Relaxed structures: Ag2HgBr4

In Ag2HgBr4, a fraction x of the Hg atoms was replaced by Cd. Every composition used one cell of 14 atoms with 2 of these sites, and the atoms and the lattice relaxed.

Ag2HgBr4 (Fmm2), relaxed in HSE06 (VASP):
{"group": "Fmm2", "cell": {"a": 8.906, "b": 8.911, "c": 12.147}, "sites": [["Ag", "8b", 0.25, 0.25, 0.2499], ["Br", "8c", 0, 0.2484, 0.879], ["Br", "8d", 0.2485, 0, 0.121], ["Hg", "4a", 0, 0, 0]]}

Ag2HgBr4 (Fmm2), relaxed in PBEsol (VASP):
{"group": "Fmm2", "cell": {"a": 8.467, "b": 8.476, "c": 11.986}, "sites": [["Ag", "8b", 0.25, 0.25, 0.2499], ["Br", "8c", 0, 0.2349, 0.3825], ["Br", "8d", 0.2346, 0, 0.6176], ["Hg", "4a", 0, 0, 0]]}

Ag2HgBr4 (Fmm2), relaxed in r2SCAN (VASP):
{"group": "Fmm2", "cell": {"a": 8.577, "b": 8.58, "c": 12.209}, "sites": [["Ag", "8b", 0.25, 0.25, 0.25], ["Br", "8c", 0, 0.2366, 0.3836], ["Br", "8d", 0.2365, 0, 0.6164], ["Hg", "4a", 0, 0, 0]]}

Ag4CdHgBr8 (Amm2), relaxed in PBEsol (VASP):
{"group": "Amm2", "cell": {"a": 8.497, "b": 8.498, "c": 11.885}, "sites": [["Ag", "8f", 0.2486, 0.2474, 0.25], ["Br", "4c", 0.2342, 0, 0.3846], ["Br", "4c", 0.2607, 0, 0.8815], ["Br", "4d", 0, 0.2392, 0.6154], ["Br", "4e", 0.5, 0.2339, 0.1183], ["Cd", "2a", 0, 0, 0.9984], ["Hg", "2b", 0.5, 0, 0.502]]}

Ag2CdBr4 (Fmm2), relaxed in HSE06 (VASP):
{"group": "Fmm2", "cell": {"a": 8.904, "b": 8.909, "c": 12.061}, "sites": [["Ag", "8b", 0.25, 0.25, 0.2499], ["Br", "8c", 0, 0.2465, 0.8801], ["Br", "8d", 0.2466, 0, 0.12], ["Cd", "4a", 0, 0, 0]]}

Ag2CdBr4 (started in Fmm2), relaxed in PBEsol (VASP):
{"group": "I-42m", "cell": {"a": 6.023, "c": 11.798}, "sites": [["Ag", "4d", 0, 0.5, 0.25], ["Br", "8i", 0.2386, 0.2386, 0.1162], ["Cd", "2b", 0, 0, 0.5]]}

Ag2CdBr4 (Fmm2), relaxed in r2SCAN (VASP):
{"group": "Fmm2", "cell": {"a": 8.602, "b": 8.605, "c": 12.102}, "sites": [["Ag", "8b", 0.25, 0.25, 0.25], ["Br", "8c", 0, 0.2407, 0.3847], ["Br", "8d", 0.2407, 0, 0.6154], ["Cd", "4a", 0, 0, 0]]}
